Relaxed structures from a DFT study of these cases:
- tricarbonyl(trimethylenemethane)ruthenium adsorbed on a full inhibitor layer of (dimethylamino)dimethyl(octyl)silane (bound by SiMe2(nOct)(NMe2) + H* → SiC10H23* + C2H7N; 0.7 per nm²) on methylated amorphous SiO2 (a model of SiOCH), with 2.8 Si-CH3 and 1.4 OH per nm²
- the reaction Ru(tmm)(CO)3 → Ru(tmm)(CO)2* + CO (Ru(tmm)(CO)3 = tricarbonyl(trimethylenemethane)ruthenium) at a full inhibitor layer of (dimethylamino)dimethyl(octyl)silane (bound by SiMe2(nOct)(NMe2) + H* → SiC10H23* + C2H7N; 0.7 per nm²) on methylated amorphous SiO2 (a model of SiOCH), with 2.8 Si-CH3 and 1.4 OH per nm²
- the reaction O-H* + Ru(tmm)(CO)3 → O-Ru(CO)3(tmm·H)* (Ru(tmm)(CO)3 = tricarbonyl(trimethylenemethane)ruthenium) at a full inhibitor layer of (dimethylamino)dimethyl(octyl)silane (bound by SiMe2(nOct)(NMe2) + H* → SiC10H23* + C2H7N; 0.7 per nm²) on methylated amorphous SiO2 (a model of SiOCH), with 2.8 Si-CH3 and 1.4 OH per nm²

They can include metastable forms and reference structures, such as a clean host or a free molecule. Learned potentials proposed many of the starting structures, and made any amorphous part.

A slab (C21H48O59RuSi30), relaxed in r2SCAN+rVV10 with the first 34 atoms held:
159
Lattice="12.0481 0 0 -0.1842 12.0409 0 0 0 30" pbc="T T F"
H 6.495 8.504 6
H 1.397 2.37 6.221
H 5.891 4.253 6.189
H 11.44 11.547 6.236
O 0.269 11.591 6.618
O 0.771 2.226 6.933
O 8.161 3.645 7.092
H 10.633 4.226 7.212
Si 6.606 3.958 7.436
Si 6.571 8.685 7.449
Si 0.771 0.764 7.654
O 7.192 10.182 7.744
H 2.94 4.14 7.884
Si 9.444 3.98 8.027
O 5.941 2.668 8.148
O 7.549 7.546 8.092
O 5.076 8.57 8.086
O 2.237 0.405 8.21
O 6.488 5.182 8.481
O 9.145 0.083 8.704
O 11.695 0.874 8.784
O 9.067 5.368 8.81
O 3.884 10.753 8.875
O 9.703 2.679 8.951
Si 7.654 6.183 8.968
Si 7.948 10.878 9.001
Si 3.326 0.06 9.346
Si 10.2 1.178 9.301
Si 4.285 9.267 9.312
O 8.806 9.659 9.647
O 2.968 8.441 9.835
O 6.863 11.426 10.101
O 5.329 9.28 10.562
O 2.308 11.819 10.685
Si 3.02 4.298 9.329
O 3.033 5.894 9.457
O 4.475 1.161 9.662
Si 5.368 2.512 9.669
O 4.384 3.74 9.992
O 1.802 3.609 10.151
O 7.299 6.469 10.512
Si 2.855 7.02 10.571
O 6.54 2.624 10.807
O 10.321 1.085 10.904
Si 9.198 9.483 11.214
O 1.406 6.78 11.26
O 11.726 3.254 11.537
O 10.67 10.043 11.486
O 4.134 7.031 11.582
Si 1.297 3.316 11.664
O 9.018 7.967 11.718
Si 7.088 11.464 11.717
Si 10.468 2.327 11.933
O 9.04 3.15 11.881
Si 7.672 7.092 11.947
Si 4.968 8.4 11.917
Si 7.576 2.407 12.038
Si 2.004 0.297 12.132
O 7.932 0.842 12.064
O 8.166 10.344 12.1
O 1.973 1.932 12.21
O 0.31 11.845 12.329
O 6.407 7.963 12.519
O 1.674 4.577 12.644
Si 1.143 6.124 12.725
Si 11.426 10.623 12.789
O 5.861 11.266 12.751
O 3.977 9.248 12.866
O 7.997 5.95 13.015
O 11.675 6.148 13.306
O 0.268 9.369 13.282
O 2.732 11.615 13.26
O 10.768 1.821 13.424
O 7.057 2.751 13.536
H 9.209 3.875 13.737
O 1.915 7.175 13.711
O 10.405 11.254 13.897
Si 3.35 10.278 13.953
Si 1.125 8.478 14.328
Si 5.958 11.242 14.418
Si 10.324 0.714 14.518
O 9.149 4.265 14.62
Si 8.489 5.76 14.557
H 7.06 9.108 14.706
O 8.766 1.014 14.83
H 8.27 10.385 14.773
O 6.219 0.721 14.942
Si 7.368 1.862 14.907
Si 11.288 6.474 14.894
O 9.697 6.8 14.93
O 2.261 9.488 14.87
O 4.522 10.708 14.953
C 7.258 10.118 15.069
H 6.205 5.469 15.363
O 0.046 7.846 15.358
H 3.25 4.343 15.524
H 11.364 4.159 15.701
C 7.077 6.033 15.697
H 6.806 7.092 15.711
O 11.204 0.895 15.84
H 4.025 6.681 15.801
H 0.879 4.973 15.876
C 11.846 5.098 15.971
H 7.196 10.113 16.161
H 2.409 6.543 16.444
C 7.221 2.775 16.491
H 6.287 3.334 16.529
C 3.518 4.709 16.519
C 3.442 6.226 16.61
H 8.048 3.453 16.677
H 4.528 4.358 16.741
H 7.312 5.732 16.718
H 0.592 10.5 16.759
H 11.629 5.313 17.019
H 2.85 4.236 17.244
H 4.303 8.759 17.214
H 7.185 2.03 17.29
H 1.813 8.38 17.251
H 2.909 10.726 17.422
Si 11.131 0.808 17.498
H 8.958 8.088 17.462
H 9.714 10.694 17.523
H 8.78 0.017 17.608
H 1.51 0.779 17.579
H 9.983 3.011 17.727
H 10.773 8.204 17.714
C 0.797 10.734 17.811
C 3.934 6.767 17.947
C 9.562 11.686 17.956
C 0.736 0.178 18.076
H 11.702 3.14 18.099
H 4.983 6.473 18.08
C 9.822 7.81 18.054
C 3.804 8.284 18.069
C 2.358 8.764 18.118
C 2.214 10.281 18.143
C 10.822 2.503 18.206
H 0.084 10.141 18.393
H 3.379 6.285 18.762
H 7.632 6.444 18.76
C 9.803 6.567 18.758
H 1.862 8.338 19
H 4.331 8.633 18.964
H 9.501 11.566 19.041
H 0.841 0.382 19.149
H 2.501 10.666 19.129
H 10.599 2.421 19.274
C 8.534 6.189 19.301
H 11.891 6.72 19.326
C 10.919 6.346 19.627
H 8.477 5.314 19.938
O 7.072 9.803 20.034
C 7.985 9.125 20.158
H 10.917 5.474 20.269
Ru 9.497 7.961 20.272
C 10.781 9.315 20.693
O 11.557 10.113 20.961
C 9.235 7.381 22.076
O 9.078 6.987 23.138

A slab (C21H48O59RuSi30), relaxed in r2SCAN+rVV10 with the first 34 atoms held:
159
Lattice="12.0481 0 0 -0.1842 12.0409 0 0 0 30" pbc="T T F"
H 6.495 8.504 6
H 1.397 2.37 6.221
H 5.891 4.253 6.189
H 11.44 11.547 6.236
O 0.269 11.591 6.618
O 0.771 2.226 6.933
O 8.161 3.645 7.092
H 10.633 4.226 7.212
Si 6.606 3.958 7.436
Si 6.571 8.685 7.449
Si 0.771 0.764 7.654
O 7.192 10.182 7.744
H 2.94 4.14 7.884
Si 9.444 3.98 8.027
O 5.941 2.668 8.148
O 7.549 7.546 8.092
O 5.076 8.57 8.086
O 2.237 0.405 8.21
O 6.488 5.182 8.481
O 9.145 0.083 8.704
O 11.695 0.874 8.784
O 9.067 5.368 8.81
O 3.884 10.753 8.875
O 9.703 2.679 8.951
Si 7.654 6.183 8.968
Si 7.948 10.878 9.001
Si 3.326 0.06 9.346
Si 10.2 1.178 9.301
Si 4.285 9.267 9.312
O 8.806 9.659 9.647
O 2.968 8.441 9.835
O 6.863 11.426 10.101
O 5.329 9.28 10.562
O 2.308 11.819 10.685
Si 3.018 4.299 9.33
O 3.024 5.894 9.461
O 4.474 1.162 9.662
Si 5.367 2.513 9.668
O 4.383 3.743 9.991
O 1.802 3.607 10.152
O 7.302 6.468 10.513
Si 2.852 7.022 10.574
O 6.539 2.626 10.804
O 10.32 1.085 10.904
Si 9.201 9.485 11.214
O 1.405 6.788 11.271
O 11.725 3.255 11.534
O 10.673 10.043 11.486
O 4.135 7.03 11.582
Si 1.296 3.317 11.665
O 9.02 7.97 11.719
Si 7.088 11.463 11.716
Si 10.467 2.329 11.93
O 9.038 3.15 11.876
Si 7.675 7.093 11.947
Si 4.968 8.399 11.917
Si 7.575 2.409 12.035
Si 2.006 0.297 12.132
O 7.927 0.843 12.064
O 8.17 10.347 12.099
O 1.971 1.933 12.211
O 0.313 11.843 12.332
O 6.408 7.961 12.519
O 1.669 4.578 12.645
Si 1.142 6.127 12.734
O 5.859 11.258 12.746
Si 11.428 10.622 12.791
O 3.974 9.245 12.867
O 8.01 5.954 13.017
O 11.674 6.151 13.32
O 0.266 9.367 13.288
O 2.735 11.615 13.26
O 10.767 1.824 13.421
O 7.057 2.756 13.533
H 9.212 3.864 13.74
O 1.914 7.174 13.725
O 10.405 11.257 13.895
Si 3.349 10.277 13.954
Si 1.124 8.481 14.338
Si 5.959 11.237 14.412
Si 10.321 0.717 14.514
O 9.167 4.264 14.619
Si 8.495 5.753 14.558
H 7.061 9.106 14.718
H 8.273 10.381 14.745
O 8.764 1.017 14.826
O 6.215 0.718 14.93
Si 7.362 1.861 14.902
Si 11.294 6.478 14.909
O 2.259 9.494 14.877
O 9.699 6.79 14.96
O 4.525 10.702 14.952
C 7.266 10.121 15.061
H 6.227 5.392 15.375
O 0.046 7.851 15.371
H 6.742 7.061 15.614
H 11.411 4.158 15.704
H 3.35 4.37 15.727
C 7.066 6.019 15.681
O 11.203 0.904 15.835
H 0.903 5.009 15.912
H 4.055 6.733 15.862
C 11.865 5.107 15.987
H 7.225 10.131 16.154
C 7.195 2.771 16.48
H 6.222 3.258 16.538
H 2.461 6.606 16.564
H 7.971 3.51 16.651
C 3.605 4.794 16.702
H 7.292 5.801 16.725
C 3.505 6.312 16.712
H 0.47 10.461 16.933
H 4.617 4.475 16.956
H 11.626 5.309 17.033
H 4.315 8.905 17.199
H 7.23 2.038 17.289
H 1.844 8.458 17.323
H 2.937 4.352 17.447
H 2.834 10.83 17.397
H 1.459 0.807 17.547
Si 11.09 0.838 17.491
H 9.682 10.723 17.454
H 8.746 0.041 17.573
H 9.939 3.04 17.625
H 9.439 6.765 17.612
H 7.334 8.039 17.779
C 0.759 10.784 17.942
C 9.526 11.701 17.917
C 4.037 6.924 18.003
C 0.697 0.244 18.104
H 11.628 3.168 18.124
H 5.1 6.673 18.095
C 3.86 8.437 18.082
C 10.739 2.536 18.171
C 2.401 8.87 18.169
C 2.209 10.38 18.178
C 9.746 7.196 18.557
H 0.105 10.23 18.627
C 7.691 8.453 18.713
H 10.777 7.033 18.846
H 3.541 6.452 18.862
C 9.088 8.381 19.01
H 4.403 8.825 18.953
H 9.46 11.545 18.997
H 1.945 8.435 19.069
H 7.112 9.272 19.122
H 2.558 10.797 19.131
H 0.827 0.532 19.155
H 10.436 2.464 19.219
O 6.713 4.508 19.157
C 7.3 5.407 19.553
Ru 8.273 6.906 20.234
C 9.452 8.81 20.325
H 10.475 8.675 20.654
H 8.911 9.633 20.774
C 9.413 5.88 21.377
C 6.968 7.391 21.544
O 10.128 5.281 22.039
O 6.186 7.727 22.308

A slab (C21H48O59RuSi30), relaxed in r2SCAN+rVV10 with the first 34 atoms held:
159
Lattice="12.0481 0 0 -0.1842 12.0409 0 0 0 30" pbc="T T F"
H 6.495 8.504 6
H 1.397 2.37 6.221
H 5.891 4.253 6.189
H 11.44 11.547 6.236
O 0.269 11.591 6.618
O 0.771 2.226 6.933
O 8.161 3.645 7.092
H 10.633 4.226 7.212
Si 6.606 3.958 7.436
Si 6.571 8.685 7.449
Si 0.771 0.764 7.654
O 7.192 10.182 7.744
H 2.94 4.14 7.884
Si 9.444 3.98 8.027
O 5.941 2.668 8.148
O 7.549 7.546 8.092
O 5.076 8.57 8.086
O 2.237 0.405 8.21
O 6.488 5.182 8.481
O 9.145 0.083 8.704
O 11.695 0.874 8.784
O 9.067 5.368 8.81
O 3.884 10.753 8.875
O 9.703 2.679 8.951
Si 7.654 6.183 8.968
Si 7.948 10.878 9.001
Si 3.326 0.06 9.346
Si 10.2 1.178 9.301
Si 4.285 9.267 9.312
O 8.806 9.659 9.647
O 2.968 8.441 9.835
O 6.863 11.426 10.101
O 5.329 9.28 10.562
O 2.308 11.819 10.685
Si 3.019 4.298 9.329
O 3.032 5.894 9.455
O 4.475 1.161 9.662
Si 5.368 2.512 9.669
O 4.383 3.74 9.993
O 1.801 3.609 10.151
O 7.301 6.467 10.513
Si 2.856 7.019 10.57
O 6.54 2.624 10.804
O 10.32 1.086 10.905
Si 9.199 9.483 11.215
O 1.407 6.782 11.26
O 11.725 3.254 11.536
O 10.671 10.042 11.488
O 4.136 7.029 11.58
Si 1.296 3.316 11.664
O 9.019 7.968 11.719
Si 7.087 11.464 11.716
Si 10.467 2.328 11.932
O 9.038 3.15 11.88
Si 7.674 7.091 11.948
Si 4.969 8.398 11.916
Si 7.574 2.408 12.036
Si 2.003 0.296 12.132
O 7.929 0.843 12.065
O 8.166 10.344 12.1
O 1.97 1.931 12.21
O 0.311 11.841 12.333
O 6.408 7.962 12.519
O 1.672 4.576 12.644
Si 1.143 6.125 12.725
O 5.86 11.263 12.749
Si 11.423 10.622 12.794
O 3.976 9.246 12.864
O 8.002 5.952 13.02
O 11.673 6.155 13.301
O 0.259 9.367 13.294
O 2.732 11.614 13.259
O 10.766 1.824 13.424
O 7.052 2.754 13.532
H 9.204 3.87 13.743
O 1.916 7.174 13.713
O 10.4 11.258 13.897
Si 3.349 10.276 13.952
Si 1.124 8.475 14.333
Si 5.957 11.242 14.415
Si 10.318 0.717 14.518
O 9.143 4.26 14.626
Si 8.491 5.758 14.563
H 7.065 9.112 14.701
O 8.761 1.02 14.829
H 8.271 10.392 14.775
O 6.213 0.723 14.936
Si 7.36 1.866 14.904
Si 11.296 6.465 14.895
O 9.704 6.788 14.942
O 2.26 9.487 14.871
O 4.522 10.705 14.951
C 7.259 10.122 15.067
H 6.209 5.46 15.375
O 0.052 7.836 15.367
H 11.391 4.139 15.667
C 7.076 6.039 15.698
H 6.795 7.095 15.689
O 11.196 0.898 15.841
H 3.266 4.252 15.772
H 0.905 4.957 15.825
C 11.873 5.075 15.944
H 4.014 6.606 15.855
H 7.193 10.112 16.159
C 7.196 2.78 16.485
H 6.253 3.326 16.51
H 2.42 6.521 16.562
H 8.011 3.47 16.677
C 3.532 4.693 16.737
H 7.312 5.763 16.726
C 3.458 6.213 16.715
H 0.576 10.523 16.768
H 4.541 4.359 16.989
H 11.678 5.273 17
H 4.305 8.795 17.116
H 7.162 2.038 17.286
H 1.831 8.413 17.284
H 2.905 10.781 17.35
Si 11.11 0.813 17.499
H 2.86 4.277 17.492
H 8.868 8.044 17.51
H 9.713 10.69 17.5
H 8.768 0.003 17.587
H 1.484 0.82 17.574
H 9.942 3.007 17.708
H 10.675 8.341 17.652
C 0.807 10.768 17.813
C 9.549 11.676 17.942
C 4.001 6.848 17.99
C 9.793 7.842 18.036
C 3.856 8.368 18.022
C 0.723 0.208 18.078
H 11.655 3.148 18.106
H 5.058 6.575 18.093
C 2.407 8.83 18.115
C 2.243 10.344 18.105
C 10.777 2.506 18.202
H 0.124 10.163 18.419
C 9.951 6.582 18.693
H 7.811 6.221 18.822
H 3.489 6.414 18.86
H 4.419 8.777 18.868
H 1.956 8.424 19.031
H 9.477 11.545 19.025
H 0.834 0.416 19.15
H -0.004 6.943 19.133
H 2.557 10.757 19.071
H 10.538 2.423 19.266
C 8.769 6.05 19.297
C 11.139 6.458 19.482
H 8.848 5.156 19.903
H 11.273 5.571 20.088
Ru 9.601 7.886 20.274
C 7.974 8.889 20.305
O 6.991 9.474 20.265
C 10.75 9.36 20.677
O 11.439 10.238 20.933
C 9.527 7.217 22.065
O 9.481 6.771 23.116

A slab (C14H42O56Si30), relaxed in r2SCAN+rVV10 with the first 34 atoms held:
142
Lattice="12.0481 0 0 -0.1842 12.0409 0 0 0 27.5" pbc="T T F"
H 6.495 8.504 6
H 1.397 2.37 6.221
H 5.891 4.253 6.189
H 11.44 11.547 6.235
O 0.269 11.591 6.618
O 0.771 2.226 6.933
O 8.161 3.645 7.092
H 10.633 4.226 7.212
Si 6.606 3.958 7.436
Si 6.571 8.685 7.449
Si 0.771 0.764 7.654
O 7.192 10.182 7.743
H 2.94 4.14 7.884
Si 9.444 3.98 8.027
O 5.941 2.668 8.148
O 7.549 7.546 8.092
O 5.076 8.57 8.086
O 2.237 0.405 8.21
O 6.488 5.182 8.481
O 9.145 0.083 8.704
O 11.695 0.874 8.784
O 9.067 5.368 8.81
O 3.884 10.753 8.875
O 9.703 2.679 8.951
Si 7.654 6.183 8.968
Si 7.948 10.878 9
Si 3.326 0.06 9.347
Si 10.2 1.178 9.301
Si 4.285 9.267 9.312
O 8.806 9.659 9.647
O 2.968 8.441 9.835
O 6.863 11.426 10.101
O 5.329 9.28 10.562
O 2.308 11.819 10.685
Si 3.021 4.298 9.33
O 3.031 5.894 9.46
O 4.475 1.162 9.662
Si 5.369 2.512 9.67
O 4.386 3.741 9.993
O 1.804 3.608 10.151
O 7.303 6.465 10.515
Si 2.852 7.02 10.573
O 6.539 2.621 10.811
O 10.324 1.088 10.904
Si 9.199 9.481 11.213
O 1.403 6.778 11.264
O 11.727 3.26 11.538
O 10.674 10.037 11.476
O 4.131 7.032 11.585
Si 1.298 3.318 11.665
O 9.019 7.966 11.72
Si 7.091 11.464 11.716
Si 10.471 2.331 11.931
O 9.041 3.151 11.88
Si 7.672 7.092 11.95
Si 4.966 8.401 11.917
Si 7.58 2.406 12.04
Si 2.005 0.299 12.131
O 7.938 0.841 12.065
O 8.168 10.343 12.099
O 1.971 1.933 12.211
O 0.313 11.841 12.329
O 6.406 7.964 12.517
O 1.68 4.576 12.646
Si 1.148 6.123 12.733
O 5.863 11.271 12.749
Si 11.429 10.616 12.78
O 3.978 9.252 12.866
O 7.993 5.961 13.032
O 11.686 6.135 13.331
O 0.27 9.364 13.277
O 2.736 11.621 13.26
O 10.774 1.82 13.42
O 7.069 2.746 13.542
H 9.203 3.89 13.74
O 1.922 7.179 13.712
O 10.401 11.246 13.881
Si 3.352 10.284 13.952
Si 1.131 8.482 14.327
Si 5.964 11.239 14.415
Si 10.337 0.705 14.509
O 9.156 4.279 14.624
Si 8.495 5.775 14.572
H 7.082 9.108 14.65
O 8.786 1.013 14.843
H 8.274 10.394 14.778
O 6.236 0.715 14.949
Si 7.384 1.857 14.912
Si 11.294 6.484 14.912
O 9.704 6.814 14.943
O 2.262 9.496 14.869
O 4.525 10.713 14.952
C 7.262 10.107 15.051
H 3.194 4.316 15.402
H 6.235 5.459 15.447
O 0.059 7.852 15.365
C 7.103 6.054 15.734
H 4.033 6.632 15.71
H 6.811 7.107 15.707
O 11.243 0.866 15.817
H 11.309 4.193 15.789
H 0.85 4.959 15.928
C 11.823 5.123 16.026
H 7.187 10.06 16.14
C 3.502 4.654 16.394
H 2.427 6.508 16.38
C 7.243 2.77 16.495
H 6.309 3.329 16.542
C 3.457 6.17 16.521
H 4.512 4.279 16.572
H 8.07 3.448 16.673
H 7.368 5.811 16.763
H 0.528 10.287 16.929
H 2.851 4.177 17.132
H 11.623 5.381 17.068
H 4.355 8.677 17.152
H 7.215 2.025 17.295
H 1.858 8.303 17.263
H 2.924 10.633 17.342
H 1.579 0.634 17.375
H 9.83 10.588 17.389
Si 11.204 0.72 17.471
H 8.694 11.924 17.605
H 10.001 2.875 17.738
C 3.981 6.677 17.86
C 0.855 10.649 17.912
C 9.675 11.542 17.9
C 0.84 0.122 18.006
H 5.027 6.367 17.968
C 3.873 8.193 18.012
H 11.715 3.051 18.117
C 2.434 8.685 18.11
C 2.296 10.201 18.13
C 10.853 2.389 18.217
H 0.205 10.149 18.64
H 3.431 6.187 18.674
H 4.428 8.518 18.899
H 1.039 0.461 19.03
H 1.964 8.259 19.006
H 9.645 11.343 18.974
H 2.67 10.604 19.079
H 10.629 2.29 19.282

A slab (C14H42O56Si30), relaxed in r2SCAN+rVV10 with the first 34 atoms held:
142
Lattice="12.0481 0 0 -0.1842 12.0409 0 0 0 27.5" pbc="T T F"
H 6.495 8.504 6
H 1.397 2.37 6.221
H 5.891 4.253 6.189
H 11.44 11.547 6.235
O 0.269 11.591 6.618
O 0.771 2.226 6.933
O 8.161 3.645 7.092
H 10.633 4.226 7.212
Si 6.606 3.958 7.436
Si 6.571 8.685 7.449
Si 0.771 0.764 7.654
O 7.192 10.182 7.743
H 2.94 4.14 7.884
Si 9.444 3.98 8.027
O 5.941 2.668 8.148
O 7.549 7.546 8.092
O 5.076 8.57 8.086
O 2.237 0.405 8.21
O 6.488 5.182 8.481
O 9.145 0.083 8.704
O 11.695 0.874 8.784
O 9.067 5.368 8.81
O 3.884 10.753 8.875
O 9.703 2.679 8.951
Si 7.654 6.183 8.968
Si 7.948 10.878 9
Si 3.326 0.06 9.347
Si 10.2 1.178 9.301
Si 4.285 9.267 9.312
O 8.806 9.659 9.647
O 2.968 8.441 9.835
O 6.863 11.426 10.101
O 5.329 9.28 10.562
O 2.308 11.819 10.685
Si 3.017 4.298 9.331
O 3.015 5.893 9.469
O 4.474 1.163 9.662
Si 5.368 2.514 9.671
O 4.385 3.745 9.991
O 1.805 3.596 10.149
O 7.301 6.465 10.514
Si 2.848 7.023 10.58
O 6.533 2.627 10.816
O 10.327 1.088 10.902
Si 9.201 9.481 11.213
O 1.405 6.79 11.288
O 11.729 3.264 11.537
O 10.679 10.029 11.478
O 4.13 7.035 11.588
Si 1.3 3.313 11.664
O 9.019 7.966 11.717
Si 7.094 11.467 11.716
Si 10.468 2.336 11.923
O 9.041 3.159 11.865
Si 7.672 7.092 11.949
Si 4.969 8.402 11.918
Si 7.582 2.412 12.039
Si 2.006 0.294 12.133
O 7.939 0.847 12.057
O 8.174 10.348 12.098
O 1.966 1.928 12.214
O 0.318 11.829 12.334
O 6.409 7.966 12.518
O 1.692 4.57 12.643
Si 1.159 6.115 12.751
Si 11.434 10.603 12.784
O 5.869 11.273 12.752
O 3.983 9.252 12.869
O 7.996 5.961 13.029
O 0.273 9.348 13.282
O 2.74 11.621 13.261
O 10.76 1.82 13.409
O 11.704 6.117 13.366
O 7.088 2.751 13.547
O 1.935 7.168 13.731
H 9.228 3.899 13.75
O 10.405 11.235 13.884
Si 3.357 10.285 13.955
Si 1.139 8.472 14.338
Si 5.967 11.248 14.418
Si 10.338 0.701 14.498
O 9.182 4.298 14.629
Si 8.505 5.786 14.567
H 7.047 9.108 14.72
H 8.273 10.37 14.74
O 8.785 0.99 14.837
O 6.233 0.726 14.947
Si 7.395 1.854 14.914
Si 11.293 6.486 14.938
O 9.706 6.838 14.931
O 2.27 9.491 14.869
O 4.529 10.718 14.954
C 7.265 10.121 15.063
H 6.24 5.475 15.432
O 0.07 7.852 15.384
H 3.027 4.736 15.521
H 11.492 4.159 15.71
C 7.111 6.059 15.73
H 6.826 7.114 15.718
O 11.257 0.903 15.784
H 3.992 7.011 15.779
C 11.774 5.139 16.093
H 7.229 10.128 16.156
H 0.803 5.158 16.258
C 7.284 2.763 16.504
H 4.474 4.63 16.522
C 3.463 5.04 16.476
H 1.889 0.167 16.581
H 6.378 3.367 16.561
C 3.485 6.554 16.638
H 2.458 6.936 16.618
H 8.148 3.394 16.688
H 7.372 5.799 16.756
H 0.917 10.663 16.786
H 11.291 5.275 17.063
H 4.783 8.934 17.2
Si 11.629 0.441 17.329
H 7.222 2.008 17.292
H 2.89 4.565 17.277
H 10.062 10.432 17.283
C 1.059 11.639 17.263
H 2.32 9.065 17.375
H 3.699 11.156 17.71
H 5.177 6.562 17.948
C 4.172 6.999 17.923
C 10.114 11.319 17.922
H 9.133 11.801 17.909
H 0.407 2.672 18
C 4.278 8.514 18.08
H 10.725 2.518 18.311
C 2.939 9.221 18.262
C 11.68 1.99 18.359
C 3.097 10.716 18.515
C 1.77 11.474 18.611
H 3.637 6.579 18.785
H 4.918 8.742 18.941
H 10.302 10.979 18.943
H 2.139 0.423 19.039
H 2.4 8.768 19.104
H 1.116 10.954 19.323
H 11.889 1.769 19.408
H 3.664 10.858 19.442

A slab (C21H48O59RuSi30), relaxed in r2SCAN+rVV10 with the first 34 atoms held:
159
Lattice="12.0481 0 0 -0.1842 12.0409 0 0 0 30" pbc="T T F"
H 6.495 8.504 6
H 1.397 2.37 6.221
H 5.891 4.253 6.189
H 11.44 11.547 6.235
O 0.269 11.591 6.618
O 0.771 2.226 6.933
O 8.161 3.645 7.092
H 10.633 4.226 7.212
Si 6.606 3.958 7.436
Si 6.571 8.685 7.449
Si 0.771 0.764 7.654
O 7.192 10.182 7.744
H 2.94 4.14 7.884
Si 9.444 3.98 8.027
O 5.941 2.668 8.148
O 7.549 7.546 8.092
O 5.076 8.57 8.086
O 2.237 0.405 8.21
O 6.488 5.182 8.481
O 9.145 0.083 8.704
O 11.695 0.874 8.784
O 9.067 5.368 8.81
O 3.884 10.753 8.875
O 9.703 2.679 8.951
Si 7.654 6.183 8.968
Si 7.948 10.878 9.001
Si 3.326 0.06 9.346
Si 10.2 1.178 9.301
Si 4.285 9.267 9.312
O 8.806 9.659 9.647
O 2.968 8.441 9.835
O 6.863 11.426 10.101
O 5.329 9.28 10.562
O 2.308 11.819 10.685
Si 3.034 4.307 9.323
O 3.117 5.904 9.4
O 4.476 1.154 9.657
Si 5.367 2.504 9.666
O 4.377 3.724 9.999
O 1.798 3.684 10.169
Si 2.879 7.004 10.524
O 7.351 6.376 10.555
O 6.529 2.607 10.802
O 10.294 1.068 10.911
O 1.397 6.763 11.12
Si 9.174 9.451 11.22
O 11.699 3.222 11.491
O 10.648 10.026 11.474
O 4.125 7.016 11.574
Si 1.255 3.349 11.659
O 8.991 7.938 11.737
Si 7.085 11.467 11.708
O 9.024 3.158 11.776
Si 10.427 2.337 11.921
Si 4.958 8.39 11.898
Si 7.584 2.436 12.022
Si 7.673 7.016 12.007
Si 1.983 0.328 12.117
O 7.886 0.851 12.128
O 8.158 10.343 12.096
O 1.971 1.973 12.199
O 0.264 11.929 12.282
O 6.404 7.954 12.463
O 1.492 4.643 12.647
Si 1.02 6.214 12.591
Si 11.382 10.7 12.74
O 5.82 11.218 12.682
O 3.956 9.234 12.846
O 11.512 6.463 12.995
O 7.909 5.978 13.239
O 0.289 9.513 13.266
O 2.681 11.609 13.257
O 10.708 1.884 13.447
O 7.109 2.856 13.516
O 1.824 7.225 13.593
O 10.318 11.323 13.817
Si 3.333 10.27 13.929
Si 1.092 8.531 14.262
Si 5.938 11.252 14.336
Si 10.268 0.751 14.518
H 3.663 5.129 14.642
Si 11.049 6.72 14.571
H 6.017 7.755 14.587
H 7.369 9.291 14.572
O 9.537 7.289 14.691
O 6.167 0.753 14.773
Si 8.138 6.401 14.848
H 8.299 10.741 14.8
O 8.744 1.148 14.933
Si 7.285 1.914 14.856
H 10.951 4.295 14.886
O 2.266 9.462 14.865
O 4.527 10.694 14.913
C 7.339 10.284 15.008
O -0.037 7.897 15.235
H 0.49 4.962 15.273
C 11.461 5.127 15.371
C 6.532 7.2 15.36
H 2.638 4.05 15.589
H 5.901 6.338 15.606
C 3.403 4.83 15.66
O 11.191 0.769 15.835
O 8.474 5.352 16.031
H 2.086 6.489 15.984
H 4.285 4.377 16.116
H 7.219 10.191 16.091
H 6.593 7.831 16.243
H 5.706 2.935 16.28
C 6.787 2.809 16.372
H 9.43 3.648 16.389
H 11.207 5.126 16.42
H 7.255 3.777 16.512
C 2.923 6.009 16.49
H 3.712 6.769 16.545
H 11.811 9.887 16.717
H 10.91 3.004 17.087
H 1.212 10.809 17.075
H 6.96 2.155 17.23
C 9.856 3.171 17.274
H 1.515 8.126 17.302
O 9.431 8.874 17.253
Si 11.477 0.202 17.37
H 9.351 2.223 17.416
C 0.181 10.627 17.404
H 1.087 2.03 17.475
C 9.148 7.791 17.462
H 8.839 11.87 17.533
H 1.573 5.027 17.84
C 2.497 5.618 17.9
Ru 8.594 6.05 18.094
C 0.53 1.459 18.223
H 11.511 5.125 18.232
C 6.698 6.245 18.157
H 3.247 4.949 18.336
H 0.284 7.41 18.314
C 1.292 7.848 18.333
C 9.65 11.995 18.255
O 5.586 6.293 18.405
C 9.657 4.046 18.464
H 7.652 3.35 18.816
C 10.59 5.049 18.793
C 2.303 6.818 18.825
C 0.174 10.086 18.848
H 9.576 0.788 18.911
H 1.265 0.956 18.856
H -0.011 2.17 18.85
H 3.27 7.318 18.946
H 9.676 11.097 18.872
H 11.262 9.596 19.037
C 8.416 4.041 19.143
H 2.261 9.605 19.085
C 1.29 9.105 19.19
H 0.223 10.916 19.566
H 10.667 5.401 19.815
H 2.012 6.473 19.825
C 8.68 6.736 19.814
H 8.375 4.306 20.193
H 1.199 8.826 20.248
O 8.726 7.19 20.865
